Relaxed structures from a DFT study of interstitial H near the interface of amorphous Al2O3 on amorphous SiO2

They can include metastable forms and reference structures, such as a clean host or a free molecule. Learned potentials proposed many of the starting structures, and made any amorphous part.

A periodic cell (Al52HO148Si35, charge +1), relaxed in HSE06:
236
Lattice="11 0 0 0 11 0 0 0 24.3453" pbc="T T T"
Al 2.116 8.873 0.001
Al 5.418 1.031 0.102
Al 2.518 2.846 0.107
Si 7.067 7.455 0.228
O 0.983 2 0.28
O 3.041 6.115 0.336
O 3.953 8.899 0.299
Si 8.843 5.202 0.402
O 4.154 2.191 0.506
Al 5.974 4.854 0.559
O 2.178 10.573 0.643
Al 10.535 2.885 0.824
Al 0.498 0.374 0.887
O 7.606 4.385 1.143
O 9.704 1.401 1.247
O 6.024 6.598 1.189
Al 9.875 7.769 1.173
O 8.074 8.32 1.218
Al 3.674 10.247 1.536
O 9.496 6.072 1.637
O 1.772 8.1 1.578
O 5.147 0.193 1.712
O 2.598 3.564 1.758
Al 2.361 6.435 1.886
O 5.376 4.233 2.095
Al 4.174 2.976 2.172
O 10.886 3.57 2.398
Al 8.556 1.244 2.553
O 10.47 8.532 2.587
O 0.529 10.888 2.621
O 7.519 10.816 2.746
O 1.171 5.571 2.847
Al 7.567 9.085 2.796
Al 5.375 6.542 2.885
Al 1.204 9.232 2.868
O 7.096 2.261 2.977
Al 7.146 4.105 2.989
Al 10.306 5.18 2.966
O 5.91 8.309 3.101
O 3.046 9.925 3.139
Al 5.921 0.87 3.228
Al 1.514 3.72 3.152
O 3.634 6.523 3.21
O 4.433 2.007 3.623
O 8.753 4.408 3.673
O 1.639 2.044 3.911
Al 0.293 0.942 4.011
O 9.552 1.374 4.006
O 6.365 5.547 3.957
H 5.67 8.596 3.995
O 8.409 8.371 4.101
O 10.18 6.259 4.33
Al 10.211 7.984 4.344
O 2.754 4.125 4.396
O 0.98 8.552 4.495
O 5.534 10.77 4.615
Al 3.794 10.363 4.669
Al 3.006 5.798 4.808
Al 3.13 2.396 4.984
Al 9.119 5.191 5.346
O 10.852 3.261 5.45
Al 9.368 2.361 5.47
O 0.236 10.915 5.497
O 2.966 0.586 5.605
O 3.548 8.851 5.576
O 4.4 5.752 5.822
Al 6.215 5.946 5.766
Al 7.922 8.216 5.823
O 8.343 3.662 6.046
O 7.985 6.397 6.018
O 6.085 7.781 6.029
Al 1.862 8.352 5.972
O 7.979 10.04 6.08
Al 6.508 0.025 6.192
O 1.989 6.618 6.151
O 9.846 8.345 6.179
O 6.555 1.683 6.478
Al 9.691 10.427 6.466
Al 1.586 0.173 6.62
O 3.51 2.999 6.664
O 10.283 5.467 6.721
O 9.449 1.22 6.784
Al 4.722 8.549 6.855
Al 10.977 3.919 7.04
O 6.079 4.6 7.003
Al 7.076 3.164 7.132
O 5.609 10.004 7.239
Al 4.325 4.567 7.271
O 1.698 9.529 7.347
Al 9.81 6.882 7.643
O 1.257 1.478 7.715
O 1.545 4.245 7.678
Al 1.837 5.949 7.899
O 10.127 10.467 8.195
Al 2.516 2.825 8.255
O 3.553 5.876 8.335
Al 10.499 1.312 8.358
O 10.112 3.107 8.377
O 0.443 6.963 8.472
O 8.738 8.115 8.491
O 3.996 8.753 8.482
O 8.701 5.692 8.747
O 7.334 3.286 8.926
O 4.247 3.602 8.954
Al 2.439 9.391 9.015
Al 5.708 9.602 8.989
Al 8.931 9.7 9.232
Al 8.955 4.038 9.34
O 7.318 10.38 9.31
Al 7.735 6.997 9.41
O 6.209 7.908 9.597
O 5.056 0.107 9.705
Al 5.816 3.639 9.832
O 1.923 2.728 9.936
O 2.431 10.869 9.953
Al 3.717 5.337 10.131
O 1.756 5.459 10.128
O 10.834 1.025 10.178
Al 0.674 6.883 10.258
O 1.9 8.208 10.288
O 5.609 5.284 10.377
Al 6.666 0.635 10.512
Al 1.58 1.239 10.819
O 9.513 9.866 10.837
O 8.292 1.22 10.89
O 9.755 4.153 10.879
O 5.914 2.4 11.098
O 7.766 6.747 11.134
O 4.002 6.867 11.109
Al 4.027 10.835 11.105
Si 9.645 0.413 11.201
Al 5.853 6.965 11.216
O 10.297 7.26 11.17
Al 1.516 3.955 11.26
Si 2.934 7.982 11.607
O 3.318 4.157 11.663
O 3.692 9.321 11.846
O 5.801 10.92 11.935
O 3.072 0.973 12.061
Si 9.041 7.074 12.147
O 0.935 2.369 12.186
O 7.585 3.972 12.23
Si 9.164 4.285 12.381
Si 6.429 2.955 12.597
O 0.9 4.977 12.555
O 10.173 0.627 12.708
O 1.988 7.38 12.744
O 6.002 7.765 12.772
O 9.251 5.747 13.034
O 8.564 8.241 13.146
Si 10.78 2.008 13.31
O 5.303 3.864 13.314
Si 3.7 4.026 13.263
O 9.734 3.201 13.4
Si 6.084 0.24 13.499
O 6.851 1.683 13.502
Si 1.639 5.986 13.541
Si 3.232 1.106 13.697
Si 7.064 8.403 13.792
O 3.107 2.692 13.983
O 3.065 5.311 14.015
O 6.879 10.007 14.113
O 4.645 0.503 14.177
O 2.128 0.208 14.439
O 0.68 6.403 14.742
O 0.154 1.733 14.846
O 6.998 7.704 15.244
Si 1.046 0.608 15.577
O 0.227 10.336 16.085
Si 10.995 6.483 16.182
O 9.812 5.394 16.4
O 10.362 7.951 16.433
O 1.8 1.253 16.825
Si 6.862 7.8 16.843
Si 10.701 9.315 17.22
O 1.159 6.213 17.256
O 5.412 7.24 17.278
O 7.098 9.371 17.295
O 7.811 6.68 17.519
O 8.144 1.144 17.57
O 1.704 3.675 17.704
Si 8.845 5.469 17.704
O 8.198 3.966 17.905
O 3.219 8.27 17.934
O 9.459 9.95 18.01
Si 7.975 10.545 18.044
Si 1.875 2.147 18.142
Si 1.877 5.182 18.243
O 3.432 5.629 18.269
Si 4.223 7.053 18.315
O 0.744 8.996 18.397
Si 8.026 2.479 18.551
O 3.322 1.935 18.834
O 9.753 5.996 18.946
Si 2.216 8.95 18.989
O 0.786 1.61 19.246
O 6.564 2.252 19.244
O 2.665 10.445 19.305
O 7.322 10.724 19.529
O 1.132 5.209 19.692
O 9.099 2.392 19.792
Si 3.37 0.739 19.922
O 4.697 7.197 19.877
Si 6.377 0.9 20.134
O 4.875 0.367 20.218
Si 10.679 5.691 20.23
O 2.309 8.05 20.336
Si 0.863 1.333 20.855
O 9.763 4.654 21.051
Si 3.639 7.492 21.074
O 2.455 1.201 21.205
Si 9.614 3.085 21.17
O 10.961 6.813 21.325
O 0.112 0.036 21.453
O 0.089 2.548 21.573
O 6.685 1.232 21.66
O 3.357 6.219 22.006
O 4.259 8.67 22.003
O 9.861 8.93 22.126
O 8.584 2.808 22.384
Si 10.96 7.812 22.559
Si 10.143 10.431 22.605
O 8.773 0.234 22.793
Si 7.771 1.483 22.794
O 1.445 8.369 22.885
O 2.574 3.991 23.207
Si 3.483 5.307 23.33
Si 4.923 9.223 23.324
O 5.045 10.793 23.342
O 5.051 4.874 23.509
O 6.328 8.44 23.592
O 7.918 6.258 23.871
O 10.443 7.263 23.997
O 10.781 10.291 24.096
O 6.987 1.68 24.196
O 9.912 4.184 24.215

A periodic cell (Al52HO148Si35, net moment 1 μB), relaxed in HSE06:
236
Lattice="11 0 0 0 11 0 0 0 24.3453" pbc="T T T"
Al 5.39 1.054 0.068
Al 2.489 2.886 0.082
O 3.929 8.916 0.123
O 0.959 2.021 0.258
Si 7.058 7.449 0.265
O 4.119 2.222 0.402
Si 8.83 5.205 0.424
O 3.049 6.117 0.351
Al 5.947 4.829 0.585
O 2.223 10.573 0.695
Al 10.504 2.885 0.83
Al 0.566 0.377 0.869
O 7.6 4.381 1.149
O 9.641 1.433 1.238
O 6.019 6.56 1.204
Al 9.85 7.766 1.199
O 8.076 8.325 1.237
O 1.855 8.149 1.597
Al 3.752 10.112 1.625
O 5.096 0.321 1.702
O 9.487 6.072 1.656
O 2.595 3.527 1.762
Al 2.384 6.466 1.899
Al 4.168 2.893 2.127
O 5.388 4.126 2.083
O 10.887 3.566 2.405
H 5.024 8.941 2.461
Al 8.541 1.242 2.568
O 10.512 8.506 2.587
O 0.467 10.902 2.598
O 7.493 10.824 2.748
O 1.181 5.574 2.82
Al 7.513 9.087 2.838
Al 5.41 6.652 2.942
Al 1.213 9.269 2.879
O 7.105 2.264 3.033
Al 7.122 4.101 2.999
Al 10.314 5.179 2.967
O 5.944 8.326 3.113
Al 5.912 0.889 3.235
Al 1.519 3.72 3.151
O 3.651 6.525 3.223
O 2.932 10.049 3.219
O 4.409 2.025 3.646
O 8.746 4.415 3.678
O 1.621 2.047 3.938
Al 0.285 0.936 4.005
O 9.547 1.372 4.021
O 6.338 5.54 3.964
O 8.443 8.395 4.11
O 10.21 6.25 4.34
Al 10.222 7.979 4.346
O 2.717 4.134 4.427
O 0.97 8.57 4.509
O 5.532 10.844 4.648
Al 3.814 10.376 4.692
Al 3.026 5.8 4.8
Al 3.126 2.401 4.992
Al 9.136 5.181 5.343
Al 9.357 2.367 5.472
O 10.824 3.295 5.461
O 0.234 10.921 5.507
O 3.557 8.861 5.601
O 2.982 0.602 5.651
O 4.401 5.742 5.838
Al 6.221 5.943 5.784
Al 7.902 8.213 5.813
O 7.999 6.389 5.983
Al 1.875 8.373 5.966
O 8.335 3.666 6.065
O 1.994 6.634 6.135
O 7.974 10.041 6.097
Al 6.503 0.039 6.199
O 6.115 7.737 6.183
O 9.842 8.335 6.207
Al 9.685 10.43 6.472
Al 1.587 0.185 6.625
O 6.562 1.682 6.559
O 3.502 3.017 6.69
O 10.283 5.482 6.741
O 9.453 1.228 6.791
Al 4.731 8.557 6.87
O 6.08 4.61 7.042
Al 10.957 3.929 7.057
Al 7.08 3.177 7.162
Al 4.323 4.579 7.284
O 5.604 10.022 7.254
O 1.694 9.536 7.359
Al 9.813 6.914 7.631
O 1.248 1.486 7.732
O 1.523 4.257 7.702
Al 1.827 5.967 7.844
O 10.12 10.477 8.208
Al 2.502 2.84 8.262
O 3.524 5.885 8.347
Al 10.491 1.318 8.361
O 10.102 3.113 8.399
O 0.453 6.968 8.477
O 8.753 8.122 8.528
O 4.001 8.761 8.505
O 8.692 5.701 8.755
O 7.333 3.296 8.962
O 4.238 3.629 8.988
Al 2.437 9.39 9.018
Al 5.709 9.612 8.996
Al 8.93 9.71 9.246
O 7.318 10.388 9.333
Al 8.95 4.054 9.355
Al 7.734 7.005 9.42
O 6.214 7.923 9.633
O 5.055 0.115 9.722
Al 5.812 3.65 9.854
O 1.923 2.735 9.951
O 2.425 10.864 9.968
Al 3.707 5.34 10.137
O 10.827 1.032 10.192
O 1.755 5.457 10.192
Al 0.68 6.88 10.255
O 1.898 8.212 10.303
O 5.608 5.293 10.404
Al 6.663 0.638 10.528
Al 1.577 1.242 10.818
O 8.286 1.223 10.924
O 9.737 4.16 10.902
O 9.514 9.872 10.854
O 5.913 2.407 11.124
O 7.775 6.747 11.149
O 4.003 6.872 11.122
Al 4.02 10.829 11.11
Si 9.643 0.418 11.217
Al 5.854 6.969 11.23
O 10.315 7.255 11.192
Al 1.525 3.956 11.289
Si 2.93 7.982 11.619
O 3.325 4.15 11.695
O 3.681 9.324 11.875
O 5.801 10.912 11.95
O 3.084 0.986 12.058
O 0.936 2.362 12.198
Si 9.05 7.074 12.156
O 7.577 3.977 12.281
Si 9.157 4.29 12.406
Si 6.425 2.949 12.625
O 0.906 4.947 12.613
O 10.171 0.629 12.726
O 1.997 7.367 12.761
O 6.008 7.751 12.799
O 9.254 5.753 13.056
O 8.572 8.245 13.155
Si 10.782 2.011 13.321
Si 3.698 4.016 13.292
O 9.734 3.202 13.418
O 5.298 3.847 13.358
Si 6.076 0.23 13.513
O 6.842 1.672 13.528
Si 1.65 5.979 13.566
Si 3.226 1.096 13.693
Si 7.075 8.397 13.809
O 3.098 2.678 14.006
O 3.074 5.304 14.05
O 6.871 9.998 14.134
O 4.633 0.488 14.189
O 2.103 0.183 14.394
O 0.701 6.419 14.769
O 0.163 1.741 14.858
O 7.035 7.701 15.266
Si 1.061 0.604 15.56
O 0.218 10.367 16.114
Si 0.01 6.488 16.204
O 9.809 5.42 16.407
O 10.402 7.963 16.467
O 1.895 1.247 16.76
Si 6.864 7.782 16.862
O 5.415 7.176 17.247
O 1.152 6.173 17.285
Si 10.714 9.334 17.25
O 7.081 9.356 17.331
O 8.171 1.129 17.566
O 7.824 6.686 17.563
O 1.611 3.62 17.735
Si 8.862 5.472 17.727
O 8.226 3.962 17.889
O 3.168 8.114 17.858
O 9.45 9.925 18.038
Si 1.862 2.087 18.116
Si 7.97 10.538 18.064
O 3.433 5.509 18.231
Si 1.857 5.123 18.261
Si 4.213 6.943 18.267
O 0.776 9.055 18.419
Si 8.048 2.476 18.534
O 3.287 1.943 18.868
Si 2.277 8.915 18.926
O 9.769 5.971 18.979
O 0.766 1.421 19.137
O 2.89 10.378 19.096
O 6.563 2.271 19.176
O 7.309 10.753 19.54
O 1.144 5.193 19.721
O 9.101 2.391 19.79
O 4.69 7.112 19.819
Si 3.388 0.678 19.877
Si 6.391 0.963 20.133
O 4.892 0.449 20.282
Si 10.688 5.665 20.275
O 2.36 8.089 20.316
Si 0.816 1.237 20.764
Si 3.692 7.507 21.043
O 2.379 0.958 21.135
O 9.756 4.625 21.083
Si 9.694 3.043 21.162
O 10.881 0.094 21.396
O 0.236 2.597 21.389
O 10.984 6.782 21.369
O 6.759 1.399 21.612
O 4.402 8.71 21.859
O 3.39 6.282 22.027
O 9.86 8.893 22.137
O 8.831 2.618 22.453
Si 10.984 7.812 22.588
Si 10.049 10.409 22.613
Si 7.789 1.445 22.826
O 8.599 0.056 22.858
O 1.46 8.409 22.863
O 2.548 4.044 23.187
Si 4.975 9.236 23.244
Si 3.492 5.336 23.339
O 5.18 10.799 23.278
O 5.051 4.878 23.51
O 6.337 8.406 23.59
O 7.944 6.28 23.89
O 10.504 7.295 24.045
O 10.807 10.364 24.041
O 6.956 1.743 24.173
O 9.914 4.21 24.227
Al 2.131 8.912 24.331

A periodic cell (Al104HO296Si70, charge +1), relaxed in HSE06:
471
Lattice="11 11 0 -11 11 0 0 0 24.3453" pbc="T T T"
Al 2.147 8.82 0.027
Al 2.374 19.435 0.041
Al 2.535 2.863 0.139
Al -5.586 12.001 0.132
Al 5.364 12.044 0.103
Al 2.482 13.899 0.128
Si 7.079 7.471 0.245
O 2.878 17.347 0.216
O 1.046 1.934 0.343
O 3.024 6.133 0.329
Si -3.893 7.404 0.257
O 3.978 8.899 0.322
O 0.983 13.019 0.321
Si -2.127 5.134 0.422
O -6.826 8.722 0.355
Si -2.145 16.219 0.415
O -6.828 13.199 0.509
O 4.061 13.163 0.516
O -8.632 10.31 0.6
O 2.161 10.534 0.649
Al 5.978 15.82 0.604
Al -5.015 15.865 0.557
Al -10.148 11.214 0.773
Al -0.485 13.886 0.838
Al -0.471 2.799 0.855
Al 0.5 11.369 0.871
O -3.383 15.396 1.148
O -3.377 4.342 1.157
O -4.953 6.542 1.192
O 6.032 6.607 1.194
Al -1.165 7.74 1.214
O -2.92 8.295 1.248
O 8.074 8.331 1.249
O -1.313 12.408 1.246
O 9.47 12.514 1.212
Al -1.127 18.787 1.213
O -1.466 6.023 1.641
O 1.806 8.079 1.612
Al -7.17 10.033 1.599
Al 3.659 10.249 1.554
O -5.85 11.192 1.735
O 5.125 11.21 1.719
O -1.493 17.081 1.656
O 1.838 19.016 1.686
O 2.625 3.583 1.782
O 2.609 14.681 1.763
Al 2.364 6.406 1.906
Al 2.379 17.345 1.938
O 5.417 15.097 2.092
O -5.615 15.256 2.096
Al -6.799 13.976 2.181
Al 4.144 13.951 2.188
O -0.077 3.532 2.412
O -0.12 14.577 2.403
O -10.371 10.878 2.529
O -0.51 8.504 2.596
O 0.512 10.871 2.607
Al -2.447 12.235 2.559
Al 8.506 12.272 2.583
O -0.497 19.551 2.605
Al -3.586 9.082 2.834
Al 7.547 9.099 2.821
O -3.481 10.83 2.762
O 7.479 10.824 2.78
O 1.193 5.547 2.894
Al 5.382 6.522 2.89
Al -5.576 6.78 2.931
Al 1.192 9.212 2.875
O 1.163 16.553 2.914
Al 1.27 20.211 2.883
Al -3.88 4.112 3.008
Al -0.68 5.138 2.983
O -5.194 8.461 2.963
O -3.894 13.274 2.981
Al -3.846 15.104 2.997
Al -0.698 16.182 2.991
O 5.907 8.292 3.135
O 7.07 13.258 3.099
Al 1.53 3.693 3.186
O 3.646 6.498 3.218
O -7.922 9.878 3.175
O 3.035 9.931 3.156
Al -5.058 11.864 3.241
Al 1.498 14.71 3.18
O 3.671 17.453 3.195
Al 5.9 11.871 3.256
O -6.537 13.029 3.633
O 4.381 12.973 3.637
O -2.25 4.379 3.684
O -2.243 15.41 3.691
Al 0.323 0.897 3.938
O 1.657 2.017 3.937
O -4.648 5.607 3.929
O 1.63 13.026 3.891
H 5.685 8.535 4.048
Al 0.286 11.917 4.001
O 9.59 12.348 3.986
O -1.442 12.384 4.008
O -4.624 16.541 3.972
O -2.618 8.384 4.096
O -2.579 19.387 4.108
O -0.822 6.251 4.323
Al -0.821 7.979 4.338
O -0.837 17.275 4.341
O 2.773 4.096 4.425
O 2.741 15.098 4.422
Al -0.77 18.999 4.353
O 0.963 8.557 4.511
O 0.996 19.547 4.513
O 5.517 10.775 4.646
Al -7.121 10.287 4.683
Al 3.782 10.364 4.684
O -5.436 10.842 4.664
Al 3.004 5.777 4.808
Al 3.035 16.774 4.799
Al -7.832 13.355 4.988
Al 3.115 13.379 5.001
Al -1.863 5.179 5.346
Al -1.598 2.382 5.416
O -0.151 3.347 5.404
Al -1.885 16.203 5.36
O -10.743 10.899 5.457
O 0.226 10.911 5.502
Al -1.621 13.367 5.471
O -0.135 14.27 5.455
O -7.428 8.807 5.617
O 3.539 8.851 5.591
O -7.988 11.539 5.593
O 2.946 11.582 5.623
O 4.401 5.746 5.829
Al -4.776 5.938 5.763
Al -3.112 8.209 5.809
Al 7.931 8.225 5.827
O 4.409 16.716 5.827
Al -4.787 16.949 5.774
O -3 6.382 5.992
O 6.081 7.787 6.015
Al 1.852 8.347 5.976
O -3.017 17.407 6.038
Al 1.887 19.338 5.98
O -2.637 3.647 6.058
O 1.992 6.612 6.147
O -3.029 10.035 6.11
O 7.987 10.05 6.088
O -2.645 14.668 6.062
O 1.999 17.598 6.142
O -4.889 7.727 6.176
O -1.167 8.34 6.187
Al -4.491 11.037 6.22
Al 6.507 11.023 6.207
O -1.15 19.348 6.187
Al 9.706 10.449 6.44
Al -1.321 10.421 6.473
O 6.549 12.669 6.538
Al -9.389 11.16 6.582
Al 1.567 11.166 6.633
O -4.427 12.685 6.56
O -0.708 5.485 6.734
O 9.5 12.243 6.74
O -7.468 13.976 6.679
O 3.507 13.985 6.684
O -0.712 16.475 6.728
O -1.542 12.225 6.786
Al -6.262 8.531 6.898
Al 4.719 8.545 6.859
Al -0.019 3.935 7.024
Al -0.024 14.925 7.048
O -4.913 15.61 7.021
O 6.093 15.585 7.01
Al 7.097 14.158 7.141
Al -3.908 14.18 7.158
Al 4.328 4.561 7.276
O -9.3 9.525 7.35
O -5.401 10.011 7.258
O 5.619 9.988 7.25
Al 4.338 15.557 7.275
O 1.689 9.523 7.359
Al -1.191 6.909 7.628
Al -1.178 17.898 7.64
O 1.275 1.466 7.691
O 1.554 4.241 7.668
O 1.252 12.475 7.729
O 1.541 15.244 7.696
Al 1.836 5.949 7.884
Al 1.846 16.949 7.875
Al 2.519 2.815 8.245
O -0.875 10.474 8.204
O 10.118 10.487 8.178
Al -0.482 1.32 8.333
O 3.549 5.878 8.338
Al 2.515 13.824 8.263
O 3.553 16.875 8.339
O -0.87 3.114 8.368
Al -0.506 12.316 8.361
O -0.888 14.113 8.388
O 0.451 6.972 8.469
O -2.246 8.122 8.519
O -7 8.757 8.521
O 3.995 8.752 8.491
O 0.459 17.965 8.471
O -2.255 19.124 8.495
O -2.301 5.699 8.747
O -2.281 16.705 8.76
O 7.352 14.287 8.939
Al -8.563 9.394 9.018
Al 2.436 9.387 9.02
Al -5.29 9.615 9.003
Al 5.707 9.6 8.997
O -3.655 14.309 8.953
O -6.748 14.617 8.97
O 4.255 14.611 8.968
Al -2.069 9.708 9.244
Al 8.931 9.715 9.217
Al -2.029 4.049 9.329
O -3.68 10.392 9.328
O 7.316 10.383 9.317
Al -3.264 7.002 9.412
Al -2.033 15.052 9.354
Al -3.252 18.006 9.418
O -4.783 7.923 9.621
O 6.215 7.908 9.606
O -5.943 11.121 9.72
O 5.053 11.104 9.712
Al -5.178 14.649 9.844
Al 5.831 14.649 9.832
O 1.927 2.729 9.93
O 1.932 13.729 9.949
O -8.571 10.868 9.964
O 2.427 10.865 9.964
Al 3.718 5.336 10.129
O 1.754 5.457 10.137
Al 3.724 16.339 10.133
O -0.164 1.033 10.165
Al 0.674 6.884 10.249
O -0.169 12.034 10.188
O 1.762 16.458 10.157
O 1.9 8.209 10.298
Al 0.683 17.882 10.255
O 1.9 19.213 10.3
O -5.387 16.29 10.394
O 5.618 16.292 10.384
Al -4.334 11.645 10.524
Al 6.665 11.638 10.514
O -1.486 9.875 10.85
O 9.525 9.869 10.82
Al -9.419 12.243 10.813
Al 1.578 12.24 10.823
O -1.233 4.158 10.875
O -2.709 12.23 10.913
O 8.292 12.216 10.901
O -1.244 15.159 10.898
O -3.225 6.75 11.14
O 4.002 6.868 11.115
Al -6.975 10.835 11.111
Al 4.024 10.833 11.11
O -5.082 13.411 11.113
O 5.917 13.404 11.1
O -3.225 17.751 11.143
O 4.008 17.869 11.119
Al -5.14 6.974 11.223
Al 5.856 6.966 11.221
O -0.689 7.262 11.182
Si -1.355 11.421 11.213
Si 9.652 11.414 11.189
O -0.691 18.257 11.177
Al 1.515 3.959 11.259
Al 1.528 14.959 11.276
Si 2.934 7.981 11.614
Si 2.937 18.984 11.614
O 3.316 4.158 11.672
O 3.33 15.159 11.677
O -7.307 9.324 11.862
O 3.692 9.32 11.858
O -5.198 10.926 11.947
O 5.801 10.923 11.939
Si -1.951 7.075 12.149
O -7.924 11.978 12.067
O 3.075 11.973 12.069
O 0.938 2.372 12.181
O -3.41 3.975 12.223
O 0.94 13.371 12.196
Si -1.948 18.078 12.151
O -3.416 14.986 12.258
Si -1.83 4.288 12.374
Si -1.835 15.293 12.398
O 0.901 4.973 12.568
Si -4.572 13.964 12.611
Si 6.436 13.958 12.595
O 0.912 15.967 12.586
O -0.824 11.633 12.72
O 10.186 11.623 12.696
O 1.994 7.38 12.758
O -4.988 7.767 12.785
O 6.009 7.768 12.777
O 1.998 18.378 12.758
O -1.745 5.746 13.036
O -1.741 16.757 13.048
O -2.428 19.248 13.149
O -2.424 8.243 13.152
Si -0.218 2.007 13.301
Si 3.695 4.028 13.271
Si -0.216 13.015 13.318
O -5.702 14.87 13.328
O 5.315 14.867 13.324
Si 3.712 15.03 13.274
O -1.268 3.196 13.39
O -1.264 14.206 13.413
Si 1.635 5.987 13.549
Si -4.914 11.247 13.508
Si 6.089 11.245 13.5
O -4.153 12.692 13.518
O 6.855 12.688 13.504
Si 1.651 16.987 13.557
Si -7.766 12.107 13.701
Si 3.238 12.108 13.703
Si -3.923 8.412 13.798
Si 7.072 8.409 13.794
O 3.059 5.311 14.029
O -7.895 13.692 13.992
O 3.118 13.694 13.993
O 3.08 16.315 14.031
O -4.111 10.016 14.118
O 6.887 10.013 14.114
O -6.354 11.504 14.188
O 4.651 11.504 14.184
O -8.872 11.209 14.441
O 2.131 11.215 14.448
O 0.674 6.412 14.749
O 0.152 1.738 14.838
O 0.697 17.409 14.763
O 0.158 12.746 14.854
O -3.98 7.725 15.257
O 7.003 7.716 15.25
Si -9.947 11.628 15.579
Si 1.06 11.634 15.589
O 0.243 10.376 16.13
O 0.238 21.365 16.113
Si -0.011 6.518 16.188
Si 0.002 17.512 16.196
O -1.196 5.435 16.419
O -0.64 7.991 16.427
O -1.179 16.424 16.426
O -0.635 18.981 16.43
Si 6.862 7.824 16.848
O -9.183 12.297 16.807
O 1.834 12.308 16.809
Si -4.138 7.83 16.852
Si -0.302 9.34 17.242
Si -0.302 20.337 17.235
O 1.152 6.261 17.265
O -5.598 7.275 17.261
O 5.412 7.263 17.285
O -3.908 9.403 17.31
O 7.094 9.4 17.29
O 1.157 17.262 17.283
O -3.201 6.712 17.547
O -3.185 17.713 17.533
O -2.848 12.173 17.583
O 8.151 12.173 17.571
O 1.698 3.721 17.674
Si -2.155 5.508 17.73
O 1.712 14.726 17.705
Si -2.15 16.503 17.728
O -2.796 4.001 17.925
O -7.791 8.304 17.93
O 3.217 8.291 17.939
O -2.798 14.999 17.918
O -1.548 9.971 18.031
O 9.451 9.971 18.016
Si 7.969 10.575 18.045
Si 1.87 2.196 18.121
Si -3.03 10.577 18.063
Si 1.881 13.194 18.132
Si 1.864 5.218 18.244
O 3.423 5.656 18.272
Si -6.779 7.096 18.309
Si 4.221 7.075 18.321
Si 1.871 16.225 18.267
O 3.428 16.672 18.295
O 0.732 8.996 18.418
O 0.73 20.006 18.417
Si -2.979 13.51 18.559
Si 8.021 13.506 18.555
O -7.691 12.988 18.833
O 3.317 12.975 18.844
O -1.245 6.051 18.965
Si -8.788 8.988 18.989
Si 2.213 8.97 18.994
O -1.254 17.03 18.978
O 0.767 1.67 19.211
O 0.774 12.657 19.212
O -4.456 13.287 19.219
O 6.543 13.276 19.214
O -8.35 10.494 19.261
O 2.652 10.476 19.271
O -3.697 10.769 19.542
O 7.304 10.754 19.523
O 1.116 5.222 19.69
O 1.12 16.238 19.711
O -1.926 2.409 19.809
O -1.924 13.423 19.813
O 4.696 7.211 19.882
O -6.284 7.258 19.862
Si -7.653 11.779 19.908
Si 3.355 11.76 19.912
Si 6.358 11.934 20.123
Si -4.65 11.95 20.132
O -6.149 11.404 20.209
O 4.859 11.387 20.207
Si -0.328 5.715 20.252
O 2.319 8.083 20.347
Si -0.33 16.722 20.267
O 2.331 19.111 20.349
Si 0.828 1.382 20.82
Si 0.835 12.359 20.819
O -1.28 4.683 21.039
Si -7.34 7.523 21.066
Si 3.639 7.499 21.085
O -1.255 15.678 21.075
Si -1.407 3.113 21.184
O -8.585 12.221 21.183
O 2.421 12.202 21.188
Si -1.391 14.106 21.191
O 0.025 0.101 21.369
O -0.011 6.797 21.377
O 0.029 11.075 21.356
O -0.037 17.832 21.369
O 0.089 2.608 21.555
O 6.66 12.297 21.638
O 0.101 13.586 21.556
O -4.365 12.333 21.651
O 3.373 17.208 21.944
O 3.346 6.215 21.998
O 4.278 8.655 22.025
O -6.717 8.642 22.056
O -1.112 8.935 22.09
O -1.095 19.969 22.134
O -2.42 2.819 22.402
O -2.39 13.791 22.419
Si -0.896 10.456 22.542
Si -0.023 7.838 22.585
Si 10.121 10.495 22.579
Si -0.014 18.852 22.599
O -2.311 11.194 22.707
O 8.701 11.225 22.763
Si -3.259 12.485 22.79
Si 7.735 12.505 22.799
O 1.471 8.386 22.892
O 1.485 19.338 22.941
O 2.576 3.991 23.223
Si 3.477 5.315 23.334
Si -5.953 9.154 23.347
Si 4.934 9.228 23.342
O 5.033 10.799 23.335
O 2.482 15.079 23.258
Si 3.422 16.372 23.319
O -5.86 10.723 23.382
O -4.552 8.353 23.518
O -5.951 15.898 23.515
O 6.349 8.461 23.607
O 4.947 15.902 23.62
O -3.026 6.211 23.894
O -3.069 17.276 23.884
O -0.531 7.339 24.036
O -0.229 10.397 24.008
O -0.566 18.315 24.029
O -0.196 21.439 24.031
O -1.028 4.145 24.237
O -4.027 12.677 24.197
O 6.899 12.736 24.161
O -1.074 15.204 24.225
